Relaxed surfaces of Pt2SnBi (Pmmn)

Miller indices refer to the conventional cell with roughly a = 4.2 Å, b = 5.5 Å, c = 7.4 Å. A slab's termination, or an adsorbate's site, needn't be the most stable one. Unless it was free, the lattice is the bulk crystal's, which may come from another functional.

A (001) slab (2 Bi, 4 Pt and 2 Sn atoms), relaxed in RPBE:
8
Lattice="4.2991 0 0 0 5.6048 0 0 0 20.7672" pbc="T T F"
Bi 1.075 4.204 7.406
Pt 3.224 2.807 8.725
Pt 3.224 5.601 8.725
Sn 1.075 1.401 9.638
Sn 3.224 4.204 11.129
Pt 1.075 0.004 12.042
Pt 1.075 2.798 12.042
Bi 3.224 1.401 13.361

A (001) slab with H added as an adsorbate (4 Bi, 1 H, 8 Pt and 4 Sn atoms), relaxed in RPBE with the first 8 atoms held:
17
Lattice="4.2991 5.6048 0 -4.2991 5.6048 0 0 0 20.7672" pbc="T T F"
Bi -3.224 4.204 6.156
Bi 1.075 4.204 6.156
Pt -1.075 2.807 7.475
Pt -1.075 5.601 7.475
Pt 3.224 5.601 7.475
Pt -1.075 8.411 7.475
Sn 1.075 1.401 8.388
Sn 1.075 7.006 8.388
Sn -1.101 4.204 9.863
Sn -1.049 9.808 9.863
Pt -3.224 5.628 10.808
Pt 1.075 8.384 10.808
Pt 1.075 2.797 10.879
Pt 1.075 5.61 10.879
H 1.075 4.204 11.963
Bi -1.075 1.401 12.201
Bi -1.075 7.006 12.201
